Relaxed crystal structures

BaAgGa6 (P4/mmm), relaxed in r2SCAN:
{"group": "P4/mmm", "cell": {"a": 4.604, "c": 7.942}, "sites": [["Ba", "1a", 0, 0, 0], ["Ag", "1b", 0, 0, 0.5], ["Ga", "2h", 0.5, 0.5, 0.1626], ["Ga", "4i", 0, 0.5, 0.33]]}

CePdGa6 (P4/mmm), relaxed in r2SCAN:
{"group": "P4/mmm", "cell": {"a": 4.366, "c": 7.857}, "sites": [["Ce", "1a", 0, 0, 0], ["Pd", "1b", 0, 0, 0.5], ["Ga", "2h", 0.5, 0.5, 0.1523], ["Ga", "4i", 0, 0.5, 0.3283]]}

BaPdGa6 (P4/mmm), relaxed in r2SCAN:
{"group": "P4/mmm", "cell": {"a": 4.475, "c": 8.077}, "sites": [["Ba", "1a", 0, 0, 0], ["Pd", "1b", 0, 0, 0.5], ["Ga", "2h", 0.5, 0.5, 0.1597], ["Ga", "4i", 0, 0.5, 0.3355]]}

CaAgGa6 (P4/mmm), relaxed in r2SCAN:
{"group": "P4/mmm", "cell": {"a": 4.498, "c": 7.778}, "sites": [["Ca", "1a", 0, 0, 0], ["Ag", "1b", 0, 0, 0.5], ["Ga", "2h", 0.5, 0.5, 0.1568], ["Ga", "4i", 0, 0.5, 0.3229]]}

BaAgIn6 (P4/mmm), relaxed in r2SCAN:
{"group": "P4/mmm", "cell": {"a": 5.003, "c": 8.882}, "sites": [["Ba", "1a", 0, 0, 0], ["Ag", "1b", 0, 0, 0.5], ["In", "2h", 0.5, 0.5, 0.1576], ["In", "4i", 0, 0.5, 0.3325]]}

BaPdIn6 (P4/mmm), relaxed in r2SCAN:
{"group": "P4/mmm", "cell": {"a": 4.828, "c": 9.125}, "sites": [["Ba", "1a", 0, 0, 0], ["Pd", "1b", 0, 0, 0.5], ["In", "2h", 0.5, 0.5, 0.1532], ["In", "4i", 0, 0.5, 0.3381]]}
